Relaxed structures from a DFT study of Sn on Ga's site in free-standing monolayer GaTe

They can include metastable forms and reference structures, such as a clean host or a free molecule. Learned potentials proposed many of the starting structures, and made any amorphous part.

A slab (Ga71SnTe72, charge -1), relaxed in r2SCAN+rVV10:
144
Lattice="24.3866 0 0 -12.1933 21.1194 0 0 0 21" pbc="T T F"
Te -0.014 2.585 7.536
Te -10.064 19.883 7.755
Te 4.071 2.332 7.896
Te 8.146 2.354 7.896
Te 12.204 2.354 7.939
Te 16.259 2.351 7.945
Te -2.064 5.898 7.898
Te 2.061 5.92 7.875
Te 6.111 5.889 7.9
Te 10.171 5.888 7.939
Te 18.279 5.873 7.94
Te -4.077 9.403 7.943
Te 0.001 9.414 7.912
Te 4.086 9.423 7.933
Te -4.057 16.42 7.948
Te -6.052 19.935 7.924
Te -1.999 19.941 7.916
Te 2.059 19.943 7.947
Te 20.307 2.298 8.015
Te 14.224 5.882 7.955
Te 8.143 9.42 7.97
Te 12.193 9.418 7.981
Te 16.246 9.411 7.976
Te -6.104 12.916 7.967
Te -2.03 12.914 7.951
Te 2.051 12.925 7.961
Te 6.122 12.948 7.988
Te 14.205 12.947 8.008
Te 10.174 12.951 8.018
Te -8.155 16.437 8.016
Te 0.02 16.429 7.958
Te 4.099 16.444 8.003
Te 10.236 20.016 8.006
Te 8.197 16.503 8.127
Te 12.158 16.497 8.146
Te 6.153 19.957 8.069
Ga 0.247 0.31 9.014
Ga 1.963 3.519 9.038
Ga -1.967 3.511 9.09
Ga 6.098 3.527 9.138
Ga -0.001 7.045 9.132
Ga -8.145 21.075 9.126
Ga 8.161 0.007 9.164
Ga 12.213 -0.001 9.188
Ga 16.266 0.014 9.231
Ga 10.16 3.529 9.179
Ga 14.233 3.527 9.203
Ga 18.284 3.529 9.214
Ga -4.071 7.05 9.191
Ga 4.076 7.06 9.164
Ga 8.129 7.052 9.191
Ga 12.194 7.058 9.213
Ga 16.259 7.05 9.212
Ga -6.094 10.572 9.222
Ga -2.031 10.561 9.194
Ga 2.036 10.565 9.192
Ga 6.101 10.588 9.22
Ga 10.165 10.595 9.248
Ga 14.22 10.592 9.245
Ga -4.062 14.082 9.215
Ga 0.006 14.082 9.211
Ga 4.076 14.093 9.244
Ga -6.086 17.602 9.207
Ga -2.023 17.605 9.196
Ga 2.046 17.609 9.228
Ga -8.124 14.09 9.252
Ga 8.143 14.115 9.29
Ga 12.191 14.117 9.313
Ga 6.107 17.613 9.319
Ga -10.155 17.71 9.281
Ga 8.227 21.092 9.347
Ga 10.195 17.786 9.436
Ga -1.978 3.433 11.531
Ga 1.932 3.396 11.477
Ga 8.163 0.002 11.587
Ga 12.188 -0.002 11.614
Ga 6.096 3.521 11.56
Ga 10.151 3.526 11.606
Ga 14.225 3.526 11.63
Ga 18.273 3.52 11.636
Ga -0.002 7.012 11.557
Ga 4.048 6.999 11.587
Ga 8.121 7.042 11.618
Ga 16.26 7.045 11.639
Ga 20.326 7.008 11.615
Ga 12.191 7.052 11.639
Ga -6.08 10.546 11.648
Ga -2.027 10.539 11.62
Ga 2.026 10.538 11.618
Ga 6.073 10.54 11.646
Ga -4.059 14.072 11.642
Ga -0.001 14.069 11.637
Ga -6.075 17.6 11.633
Ga -2.027 17.602 11.623
Sn 12.086 20.629 11.571
Ga -8.126 21.085 11.566
Ga 16.209 0 11.652
Ga 10.161 10.584 11.675
Ga 14.221 10.586 11.672
Ga -8.11 14.062 11.676
Ga 4.056 14.072 11.671
Ga 8.101 14.063 11.712
Ga 12.187 14.125 11.736
Ga 2.024 17.601 11.655
Ga 6.073 17.598 11.744
Ga -10.098 17.656 11.725
Ga 8.136 21.047 11.797
Ga 10.076 17.718 11.887
Te 4.037 2.348 12.75
Te -0.022 2.183 12.817
Te 8.116 2.351 12.847
Te -2.007 5.798 12.803
Te 2.003 5.765 12.768
Te -6.056 19.972 12.834
Te 12.18 2.351 12.867
Te 16.24 2.357 12.906
Te 20.335 2.381 12.853
Te 6.089 5.85 12.854
Te 10.153 5.867 12.876
Te 14.221 5.872 12.891
Te 18.287 5.87 12.895
Te 0 9.342 12.858
Te 4.039 9.335 12.876
Te -4.045 9.353 12.886
Te 8.119 9.378 12.896
Te 12.192 9.388 12.917
Te 16.261 9.39 12.903
Te -6.069 12.882 12.918
Te -2.028 12.884 12.888
Te 2.017 12.876 12.897
Te 6.061 12.861 12.938
Te -8.07 16.399 12.922
Te -4.045 16.424 12.892
Te -0.012 16.417 12.892
Te 4.018 16.409 12.949
Te -2.025 19.951 12.877
Te 1.988 19.95 12.909
Te 10.155 12.91 12.971
Te 14.235 12.918 12.956
Te 8.059 16.36 13.013
Te 12.216 16.494 12.963
Te 5.996 19.968 12.958
Te -9.918 19.912 13.106
Te 9.766 19.819 13.464

A slab (Ga71SnTe72, charge -2, net moment 1 μB), relaxed in r2SCAN+rVV10:
144
Lattice="24.3866 0 0 -12.1933 21.1194 0 0 0 21" pbc="T T F"
Te -0.02 2.528 7.503
Te -10.009 19.84 7.525
Te 4.069 2.338 7.741
Te 8.147 2.342 7.758
Te 12.223 2.339 7.818
Te -2.056 5.873 7.83
Te 2.055 5.929 7.758
Te 6.111 5.884 7.781
Te 10.179 5.885 7.806
Te 18.296 5.851 7.85
Te -4.078 9.382 7.822
Te 0.006 9.402 7.792
Te 4.078 9.419 7.79
Te 8.148 9.403 7.822
Te 12.192 9.392 7.838
Te 16.264 9.381 7.842
Te -6.098 12.899 7.844
Te -2.025 12.916 7.82
Te 6.12 12.956 7.845
Te -8.139 16.397 7.818
Te -4.039 16.407 7.793
Te 0.021 16.423 7.83
Te -6.032 19.941 7.759
Te -1.988 19.943 7.809
Te 2.08 19.949 7.845
Te 16.276 2.335 7.856
Te 14.236 5.865 7.858
Te 2.05 12.927 7.851
Te 10.168 12.93 7.878
Te 14.21 12.93 7.852
Te 4.111 16.444 7.884
Te 10.28 20.019 7.912
Te 20.334 2.263 7.974
Te 8.191 16.499 8.015
Te 12.136 16.469 7.982
Te 6.194 19.964 8.027
Ga 0.368 0.221 8.897
Ga 1.981 3.527 8.932
Ga -8.141 21.069 8.94
Ga 8.158 0.005 9.034
Ga -1.961 3.495 9.049
Ga 6.1 3.511 9.003
Ga 0.006 7.05 9.035
Ga 4.077 7.069 9.035
Ga -6.085 17.593 9.035
Ga 10.166 3.519 9.053
Ga 14.242 3.506 9.104
Ga 18.298 3.509 9.148
Ga -4.07 7.047 9.098
Ga 8.138 7.047 9.059
Ga 12.195 7.047 9.092
Ga 16.274 7.037 9.107
Ga -6.093 10.554 9.099
Ga -2.031 10.558 9.075
Ga 2.039 10.558 9.068
Ga 6.106 10.585 9.078
Ga 10.166 10.571 9.106
Ga 14.226 10.571 9.105
Ga -8.13 14.078 9.102
Ga -4.057 14.081 9.08
Ga 0.001 14.085 9.09
Ga 4.084 14.095 9.122
Ga -2.023 17.594 9.068
Ga 2.05 17.602 9.117
Ga -10.138 17.665 9.058
Ga 0.034 21.116 9.081
Ga 16.279 0.009 9.151
Ga 8.143 14.1 9.155
Ga 12.196 14.094 9.157
Ga 6.106 17.6 9.229
Ga 10.193 17.77 9.324
Ga 8.296 21.063 9.324
Ga 1.974 3.464 11.379
Ga 6.095 3.508 11.429
Ga -8.194 21.093 11.379
Ga 8.12 0.005 11.458
Ga -1.986 3.491 11.492
Ga 10.154 3.516 11.492
Ga 14.23 3.507 11.534
Ga 0.006 7.036 11.463
Ga 4.057 7.033 11.459
Ga 8.129 7.036 11.488
Ga 12.189 7.043 11.518
Ga 16.271 7.037 11.537
Ga 20.313 7.037 11.523
Ga -2.033 10.549 11.513
Ga 2.029 10.539 11.498
Ga 6.08 10.54 11.515
Ga -6.093 10.552 11.529
Ga 10.161 10.56 11.537
Ga 14.225 10.567 11.543
Ga -4.065 14.082 11.509
Ga -0.013 14.076 11.517
Ga 16.249 14.077 11.527
Ga -10.15 17.643 11.502
Ga -6.096 17.599 11.47
Ga -2.043 17.594 11.499
Sn 11.88 20.925 11.476
Ga -0.015 21.116 11.509
Ga 18.292 3.499 11.578
Ga 8.094 14.044 11.576
Ga 4.061 14.071 11.551
Ga 12.186 14.093 11.581
Ga 2.019 17.594 11.555
Ga 4.014 21.113 11.571
Ga 6.07 17.579 11.656
Ga 10.075 17.705 11.793
Ga 8.186 20.993 11.787
Te 4.045 2.326 12.626
Te 8.103 2.341 12.731
Te 2.034 5.824 12.673
Te 6.087 5.846 12.709
Te -2.018 5.861 12.727
Te -2.062 19.95 12.742
Te -6.128 19.975 12.674
Te 12.181 2.339 12.773
Te 16.235 2.343 12.835
Te 0.022 2.366 12.805
Te 20.366 2.357 12.806
Te 10.153 5.868 12.761
Te 14.219 5.867 12.772
Te 18.295 5.874 12.813
Te 4.045 9.349 12.763
Te -4.066 9.378 12.79
Te 0.009 9.36 12.76
Te 8.125 9.364 12.772
Te 12.185 9.374 12.795
Te 16.267 9.381 12.797
Te -6.093 12.908 12.771
Te -2.04 12.906 12.774
Te 2.012 12.882 12.764
Te 6.063 12.859 12.817
Te 10.155 12.89 12.821
Te 14.233 12.913 12.819
Te -8.124 16.431 12.751
Te -4.071 16.428 12.761
Te -0.034 16.412 12.785
Te 12.229 16.451 12.809
Te 1.973 19.95 12.815
Te -10.112 19.953 12.802
Te 8.066 16.323 12.896
Te 4.015 16.388 12.856
Te 5.983 19.946 12.878
Te 9.722 19.697 13.497

A slab (Ga71SnTe72, charge +1), relaxed in HSE06:
144
Lattice="24.5458 0 0 -12.2729 21.2573 0 0 0 21" pbc="T T F"
Te 0 2.422 7.994
Te 4.102 2.367 8.013
Te 8.187 2.363 8.019
Te 12.273 2.362 8.02
Te 16.358 2.363 8.019
Te 20.443 2.367 8.014
Te -2.05 5.916 8.017
Te 2.05 5.916 8.017
Te 6.141 5.908 8.018
Te 10.229 5.905 8.019
Te 14.316 5.905 8.019
Te 18.404 5.908 8.018
Te 8.183 9.447 8.02
Te 12.273 9.445 8.02
Te 16.362 9.447 8.02
Te -4.093 9.45 8.017
Te 0 9.451 8.017
Te 4.092 9.45 8.017
Te -6.135 12.987 8.018
Te -2.046 12.991 8.019
Te 2.045 12.991 8.019
Te 6.134 12.988 8.018
Te 10.227 12.984 8.02
Te 14.319 12.984 8.02
Te -8.175 16.524 8.021
Te -4.088 16.531 8.019
Te 0 16.533 8.02
Te 4.088 16.531 8.019
Te 8.175 16.524 8.021
Te 12.273 16.52 8.016
Te -10.174 20.044 7.995
Te 10.174 20.044 7.995
Te -6.125 20.073 8.02
Te -2.042 20.075 8.019
Te 2.042 20.075 8.018
Te 6.125 20.073 8.02
Ga 0 0 8.997
Ga 4.125 0.015 9.265
Ga 8.197 0.005 9.274
Ga 12.273 0.003 9.275
Ga 16.349 0.005 9.274
Ga 20.421 0.015 9.266
Ga 10.233 3.547 9.276
Ga 14.312 3.547 9.275
Ga 2.077 3.565 9.264
Ga 6.155 3.553 9.273
Ga 18.39 3.553 9.273
Ga 22.469 3.565 9.264
Ga 0 7.097 9.27
Ga 4.103 7.096 9.272
Ga 8.189 7.088 9.275
Ga 12.273 7.085 9.276
Ga 16.356 7.088 9.275
Ga 20.442 7.096 9.272
Ga -2.048 10.631 9.273
Ga 2.047 10.631 9.273
Ga 6.139 10.626 9.274
Ga 10.229 10.62 9.276
Ga 14.316 10.62 9.276
Ga 18.406 10.626 9.274
Ga 12.273 14.15 9.276
Ga -4.09 14.168 9.275
Ga 0 14.171 9.274
Ga 4.089 14.168 9.274
Ga 8.179 14.154 9.274
Ga 16.366 14.154 9.274
Ga -6.127 17.708 9.274
Ga -2.042 17.714 9.275
Ga 2.042 17.714 9.274
Ga 6.127 17.708 9.274
Ga 10.224 17.676 9.268
Ga 14.322 17.676 9.268
Ga 4.151 0.019 11.717
Ga 8.203 0.007 11.727
Ga 12.273 0.003 11.728
Ga 16.343 0.007 11.727
Ga 20.395 0.019 11.718
Ga 10.233 3.548 11.729
Ga 14.312 3.548 11.729
Ga 2.092 3.584 11.716
Ga 6.157 3.554 11.727
Ga 18.388 3.554 11.727
Ga 22.453 3.584 11.716
Ga 0 7.1 11.722
Ga 4.107 7.099 11.725
Ga 8.19 7.088 11.728
Ga 12.273 7.085 11.729
Ga 16.355 7.088 11.728
Ga 20.438 7.099 11.725
Ga -2.048 10.632 11.726
Ga 2.048 10.632 11.725
Ga 6.139 10.626 11.727
Ga 10.229 10.62 11.729
Ga 14.316 10.62 11.729
Ga 18.406 10.626 11.727
Ga 8.178 14.148 11.727
Ga 12.273 14.147 11.729
Ga 16.368 14.148 11.727
Ga -4.09 14.168 11.727
Ga 0 14.171 11.727
Ga 4.089 14.168 11.727
Ga -6.124 17.707 11.725
Ga -2.042 17.714 11.727
Ga 2.042 17.714 11.727
Ga 6.124 17.707 11.725
Ga 10.214 17.652 11.72
Ga 14.331 17.652 11.72
Sn -12.273 21.255 11.664
Te 4.099 2.367 12.983
Te 8.187 2.363 12.985
Te 12.273 2.362 12.984
Te 16.358 2.363 12.985
Te 20.446 2.367 12.983
Te 0 2.451 13.003
Te -2.051 5.921 12.98
Te 2.051 5.921 12.98
Te 6.141 5.908 12.984
Te 10.229 5.905 12.985
Te 14.317 5.905 12.985
Te 18.405 5.908 12.984
Te 8.182 9.447 12.984
Te 12.273 9.444 12.986
Te 16.363 9.447 12.984
Te -4.092 9.451 12.983
Te 0 9.451 12.981
Te 4.092 9.451 12.983
Te -6.133 12.986 12.985
Te -2.045 12.99 12.982
Te 2.045 12.99 12.982
Te 6.133 12.986 12.985
Te 10.226 12.984 12.986
Te 14.319 12.984 12.986
Te -8.17 16.519 12.983
Te -4.088 16.531 12.983
Te 0 16.532 12.983
Te 4.087 16.531 12.983
Te 8.17 16.519 12.983
Te 12.273 16.522 12.985
Te -10.15 20.031 13.006
Te 10.15 20.031 13.006
Te -6.12 20.073 12.983
Te -2.041 20.075 12.985
Te 2.041 20.075 12.985
Te 6.119 20.073 12.982

A slab (Ga71SnTe72, net moment 1 μB), relaxed in HSE06:
144
Lattice="24.5458 0 0 -12.2729 21.2573 0 0 0 21" pbc="T T F"
Te -0.005 2.478 7.78
Te -10.132 20.016 7.785
Te 4.096 2.364 7.9
Te 8.192 2.365 7.898
Te 12.282 2.363 7.916
Te 16.371 2.362 7.928
Te -2.056 5.909 7.925
Te 2.056 5.929 7.901
Te 6.145 5.912 7.898
Te 10.235 5.909 7.911
Te 14.323 5.905 7.922
Te 18.41 5.898 7.928
Te -4.095 9.449 7.92
Te 16.363 9.448 7.928
Te -0.002 9.454 7.912
Te 4.097 9.462 7.904
Te 8.187 9.455 7.917
Te 12.275 9.452 7.922
Te -6.137 12.987 7.92
Te -2.046 12.99 7.918
Te 2.049 12.996 7.918
Te 6.141 13.002 7.919
Te 10.232 12.997 7.929
Te 14.312 12.996 7.93
Te -8.184 16.523 7.927
Te -4.086 16.528 7.912
Te 0.007 16.534 7.918
Te 4.103 16.54 7.937
Te -6.11 20.073 7.902
Te -2.03 20.074 7.903
Te 2.057 20.074 7.917
Te 10.229 20.078 7.925
Te 20.456 2.335 7.983
Te 12.251 16.549 7.986
Te 8.203 16.557 7.986
Te 6.166 20.083 7.984
Ga 0.115 0.07 8.951
Ga 6.147 3.549 9.147
Ga 2.037 3.555 9.121
Ga -8.175 21.244 9.123
Ga 8.202 0.004 9.154
Ga 12.282 -0.001 9.164
Ga 16.362 0.004 9.189
Ga -2.028 3.545 9.168
Ga 10.232 3.546 9.16
Ga 14.323 3.543 9.175
Ga 18.404 3.544 9.197
Ga 0.001 7.092 9.158
Ga 4.104 7.101 9.154
Ga 8.187 7.089 9.16
Ga 12.276 7.088 9.17
Ga 16.365 7.084 9.178
Ga 20.448 7.092 9.178
Ga -6.136 10.629 9.176
Ga -2.047 10.629 9.17
Ga 2.049 10.631 9.163
Ga 6.14 10.637 9.165
Ga 10.23 10.633 9.176
Ga 14.317 10.631 9.179
Ga -4.091 14.169 9.17
Ga 0.001 14.172 9.169
Ga 4.095 14.173 9.177
Ga 8.185 14.169 9.19
Ga 12.271 14.167 9.199
Ga 16.366 14.163 9.179
Ga -10.217 17.73 9.173
Ga -6.131 17.712 9.16
Ga -2.042 17.716 9.163
Ga 2.049 17.717 9.177
Ga 6.136 17.714 9.218
Ga 10.232 17.761 9.261
Ga 8.223 21.239 9.258
Ga 4.102 0 11.581
Ga 8.196 0.004 11.605
Ga 12.264 -0.002 11.616
Ga 16.327 -0.002 11.639
Ga 2.049 3.548 11.579
Ga 6.148 3.55 11.599
Ga 10.229 3.546 11.613
Ga 14.319 3.544 11.628
Ga 18.402 3.541 11.648
Ga -2.04 3.553 11.628
Ga 0.002 7.088 11.61
Ga 4.101 7.094 11.605
Ga 8.185 7.086 11.613
Ga 12.274 7.087 11.623
Ga 16.364 7.084 11.631
Ga 20.445 7.091 11.63
Ga -6.136 10.628 11.629
Ga -2.048 10.626 11.623
Ga 2.045 10.625 11.616
Ga 6.131 10.621 11.617
Ga 10.229 10.629 11.629
Ga 14.317 10.63 11.632
Ga 8.162 14.141 11.641
Ga -4.093 14.169 11.623
Ga -0.004 14.169 11.621
Ga 4.085 14.163 11.631
Ga 16.365 14.159 11.631
Ga -10.213 17.714 11.633
Ga -6.132 17.714 11.612
Ga -2.048 17.716 11.616
Ga 2.035 17.713 11.63
Ga 12.268 14.167 11.651
Ga 6.117 17.703 11.669
Ga 10.172 17.719 11.727
Ga 8.157 21.208 11.724
Sn 12.142 21.172 11.664
Te 4.092 2.362 12.828
Te 2.056 5.903 12.844
Te -6.129 20.086 12.845
Te 8.182 2.365 12.861
Te 12.268 2.361 12.869
Te 16.353 2.362 12.895
Te 20.464 2.366 12.888
Te 0.024 2.465 12.948
Te -2.045 5.914 12.869
Te 6.139 5.903 12.862
Te 10.227 5.904 12.869
Te 14.315 5.905 12.879
Te 18.407 5.907 12.892
Te 0.001 9.444 12.869
Te 4.089 9.443 12.871
Te 8.179 9.444 12.87
Te 12.272 9.445 12.88
Te 16.364 9.447 12.881
Te -4.091 9.451 12.883
Te -6.132 12.987 12.883
Te -2.048 12.988 12.874
Te 2.037 12.982 12.875
Te 6.118 12.965 12.888
Te 10.222 12.981 12.896
Te 14.32 12.987 12.893
Te -8.17 16.527 12.872
Te -4.092 16.535 12.87
Te -0.011 16.53 12.874
Te 4.064 16.518 12.896
Te 8.141 16.476 12.918
Te 12.281 16.541 12.891
Te -2.049 20.077 12.871
Te 2.014 20.073 12.887
Te 6.066 20.071 12.917
Te -10.115 20.042 12.956
Te 9.941 19.914 13.22

A slab (Ga71SnTe72, net moment 1 μB), relaxed in HSE06:
144
Lattice="24.5458 0 0 -12.2729 21.2573 0 0 0 21" pbc="T T F"
Te 0 2.437 7.896
Te -10.162 20.039 7.897
Te 10.163 20.039 7.897
Te 4.086 2.359 8.01
Te 8.182 2.365 7.972
Te 12.273 2.363 7.973
Te 16.365 2.365 7.972
Te 20.46 2.359 8.01
Te -2.049 5.906 7.988
Te 2.05 5.907 7.988
Te 6.139 5.903 7.972
Te 10.228 5.905 7.972
Te 14.318 5.905 7.972
Te 18.407 5.903 7.972
Te 0 9.448 7.976
Te 8.183 9.447 7.973
Te 12.273 9.447 7.972
Te 16.363 9.447 7.973
Te -4.092 9.451 7.966
Te 4.092 9.451 7.966
Te -6.134 12.988 7.966
Te -2.046 12.99 7.972
Te 2.046 12.99 7.972
Te 6.134 12.988 7.966
Te 10.231 12.989 7.971
Te 14.316 12.989 7.972
Te -8.182 16.529 7.987
Te -4.09 16.533 7.976
Te 0 16.534 7.972
Te 4.091 16.533 7.976
Te 8.183 16.529 7.988
Te 12.273 16.539 8.01
Te -6.132 20.079 7.987
Te -2.042 20.075 7.966
Te 2.042 20.075 7.966
Te 6.133 20.079 7.988
Ga 0.001 0 9.033
Ga 8.194 0.003 9.227
Ga 12.273 -0.001 9.222
Ga 16.353 0.003 9.227
Ga -2.028 3.545 9.237
Ga 2.029 3.545 9.236
Ga 6.145 3.548 9.235
Ga 10.227 3.545 9.225
Ga 14.319 3.544 9.225
Ga 18.401 3.548 9.235
Ga 0 7.089 9.232
Ga 4.1 7.094 9.227
Ga 8.184 7.085 9.225
Ga 12.273 7.086 9.225
Ga 16.363 7.085 9.225
Ga 20.446 7.094 9.227
Ga -6.136 10.629 9.222
Ga -2.048 10.629 9.224
Ga 2.049 10.629 9.224
Ga 6.136 10.629 9.221
Ga 10.229 10.628 9.225
Ga 14.317 10.628 9.225
Ga -4.092 14.169 9.224
Ga 0 14.171 9.224
Ga 4.093 14.169 9.224
Ga 8.18 14.16 9.227
Ga 12.273 14.162 9.235
Ga 16.367 14.16 9.227
Ga -10.217 17.728 9.236
Ga -6.133 17.713 9.231
Ga -2.044 17.717 9.224
Ga 2.044 17.717 9.224
Ga 6.133 17.712 9.232
Ga 10.217 17.728 9.237
Ga -8.188 21.242 9.236
Ga 8.189 21.241 9.237
Ga 8.206 0.002 11.679
Ga 12.273 -0.001 11.674
Ga 16.34 0.002 11.679
Ga 6.147 3.549 11.687
Ga 10.228 3.545 11.678
Ga 14.318 3.545 11.678
Ga 18.4 3.548 11.687
Ga -2.044 3.574 11.696
Ga 2.045 3.574 11.696
Ga -4.104 7.105 11.679
Ga 0 7.095 11.684
Ga 4.105 7.105 11.679
Ga 8.184 7.085 11.678
Ga 12.273 7.086 11.677
Ga 16.362 7.085 11.678
Ga -6.136 10.629 11.674
Ga -2.049 10.631 11.677
Ga 2.049 10.631 11.677
Ga 6.136 10.629 11.674
Ga 10.229 10.627 11.678
Ga 14.317 10.627 11.678
Ga 8.172 14.15 11.679
Ga -8.172 14.15 11.679
Ga -4.091 14.168 11.677
Ga 0 14.171 11.676
Ga 4.091 14.167 11.677
Ga 12.273 14.16 11.686
Ga -10.199 17.7 11.696
Ga -6.128 17.71 11.684
Ga -2.042 17.716 11.677
Ga 2.042 17.716 11.677
Ga 6.129 17.71 11.684
Ga 10.199 17.7 11.697
Ga -8.155 21.24 11.696
Ga 8.156 21.24 11.697
Sn -0.001 0 11.794
Te 4.091 2.362 12.924
Te 8.189 2.364 12.937
Te 12.273 2.361 12.927
Te 16.357 2.364 12.937
Te 20.455 2.362 12.924
Te -2.061 5.933 12.933
Te 2.062 5.933 12.933
Te 6.142 5.91 12.937
Te 10.229 5.905 12.93
Te 14.317 5.905 12.93
Te 18.405 5.91 12.937
Te 8.182 9.448 12.927
Te 12.273 9.446 12.93
Te 16.365 9.448 12.927
Te -4.096 9.46 12.936
Te 0 9.456 12.931
Te 4.096 9.46 12.936
Te -6.128 12.98 12.936
Te -2.044 12.991 12.929
Te 2.045 12.991 12.929
Te 6.129 12.98 12.935
Te 10.226 12.984 12.937
Te 14.32 12.984 12.937
Te -8.165 16.505 12.933
Te -4.083 16.529 12.931
Te 0 16.532 12.929
Te 4.084 16.529 12.931
Te 8.165 16.505 12.933
Te 12.273 16.534 12.924
Te -6.104 20.076 12.933
Te -2.032 20.075 12.936
Te 2.032 20.075 12.935
Te 6.104 20.076 12.934
Te 0.001 2.579 13.102
Te -10.039 19.968 13.102
Te 10.038 19.967 13.104

A slab (Ga71SnTe72, charge -1), relaxed in HSE06:
144
Lattice="24.5458 0 0 -12.2729 21.2573 0 0 0 21" pbc="T T F"
Te -0.004 2.622 7.588
Te -10.185 20.057 7.93
Te 4.103 2.337 8
Te 20.439 2.327 8.033
Te 8.194 2.367 7.984
Te 12.275 2.369 8.006
Te 16.356 2.366 7.998
Te -2.078 5.943 7.965
Te 2.075 5.948 7.96
Te 6.15 5.923 7.989
Te 10.234 5.925 8.017
Te 14.312 5.924 8.021
Te 18.395 5.918 8
Te -4.107 9.468 8.015
Te 0 9.47 7.989
Te 4.107 9.473 8.013
Te 8.195 9.478 8.046
Te 16.35 9.476 8.048
Te -6.15 13.007 8.048
Te -2.051 12.996 8.028
Te 2.055 12.999 8.03
Te -4.098 16.53 8.038
Te 0.005 16.53 8.026
Te -6.121 20.068 8.035
Te -2.032 20.068 7.993
Te 2.047 20.069 8.002
Te 10.229 20.093 7.999
Te 12.272 9.48 8.055
Te 6.153 13.015 8.054
Te 10.243 13.033 8.091
Te 14.299 13.032 8.089
Te 4.108 16.537 8.052
Te -8.224 16.565 8.127
Te 6.147 20.075 8.074
Te 8.235 16.584 8.158
Te 12.262 16.603 8.208
Ga 0.066 0.324 9.089
Ga -1.98 3.532 9.131
Ga 1.977 3.533 9.118
Ga 8.201 0.005 9.246
Ga 12.277 -0.002 9.248
Ga 6.138 3.549 9.228
Ga 18.405 3.549 9.248
Ga -0.001 7.087 9.203
Ga 4.1 7.099 9.243
Ga 20.446 7.097 9.249
Ga 16.354 0.007 9.265
Ga 10.225 3.551 9.251
Ga 14.321 3.55 9.257
Ga 8.182 7.098 9.266
Ga 12.272 7.105 9.28
Ga 16.363 7.097 9.271
Ga -6.137 10.644 9.289
Ga -2.046 10.627 9.262
Ga 2.046 10.628 9.261
Ga 6.137 10.648 9.289
Ga 10.231 10.662 9.315
Ga 14.313 10.662 9.314
Ga -8.182 14.191 9.331
Ga -4.093 14.174 9.29
Ga 0.001 14.169 9.276
Ga 4.096 14.177 9.298
Ga 8.185 14.198 9.341
Ga -6.134 17.72 9.307
Ga -2.044 17.718 9.268
Ga 2.05 17.719 9.276
Ga 6.139 17.723 9.337
Ga -8.213 21.221 9.26
Ga 8.233 21.225 9.322
Ga 12.271 14.215 9.38
Ga -10.241 17.845 9.404
Ga 10.251 17.867 9.448
Ga -1.973 3.424 11.6
Ga 1.958 3.413 11.586
Ga 8.228 -0.002 11.695
Ga 12.271 -0.002 11.7
Ga 16.313 -0.002 11.713
Ga 6.141 3.542 11.677
Ga 10.222 3.549 11.704
Ga 14.319 3.549 11.71
Ga 18.399 3.542 11.697
Ga -0.002 7.048 11.653
Ga 4.075 7.04 11.692
Ga 20.466 7.043 11.699
Ga 8.176 7.089 11.719
Ga 12.271 7.098 11.731
Ga 16.367 7.09 11.724
Ga -6.117 10.609 11.741
Ga -2.039 10.602 11.715
Ga 2.038 10.601 11.714
Ga 6.113 10.607 11.741
Ga -4.082 14.16 11.744
Ga -0.001 14.156 11.728
Ga -2.038 17.713 11.721
Ga 2.035 17.713 11.73
Sn 12.245 20.703 11.686
Ga -8.154 21.215 11.727
Ga 10.228 10.653 11.768
Ga 14.315 10.654 11.767
Ga -8.156 14.155 11.78
Ga 4.081 14.159 11.751
Ga 8.153 14.155 11.79
Ga 12.271 14.225 11.83
Ga -6.11 17.714 11.759
Ga 6.108 17.713 11.789
Ga 8.156 21.204 11.792
Ga -10.154 17.788 11.876
Ga 10.148 17.807 11.921
Te -0.008 2.163 12.893
Te 4.071 2.372 12.872
Te 8.182 2.365 12.946
Te 12.268 2.365 12.949
Te 20.468 2.382 12.9
Te -2.019 5.809 12.875
Te 2.016 5.799 12.865
Te -0.001 9.396 12.947
Te 16.354 2.367 12.962
Te 6.133 5.892 12.953
Te 10.224 5.905 12.966
Te 14.317 5.907 12.97
Te 18.408 5.898 12.964
Te -4.069 9.402 12.969
Te 4.066 9.397 12.967
Te 8.174 9.442 12.986
Te 12.272 9.449 13.004
Te 16.369 9.446 12.988
Te -6.104 12.956 13.01
Te -2.036 12.962 12.977
Te 2.032 12.959 12.979
Te 6.101 12.951 13.016
Te 10.218 12.999 13.048
Te 14.327 13.002 13.044
Te -8.113 16.492 13.038
Te -4.06 16.524 12.993
Te -0.004 16.521 12.974
Te 4.051 16.519 13.008
Te -6.06 20.098 12.962
Te -2.021 20.079 12.968
Te 2.01 20.078 12.977
Te 6.042 20.097 12.996
Te 8.109 16.481 13.063
Te 12.279 16.606 13.06
Te -9.892 20.01 13.31
Te 9.848 19.984 13.412
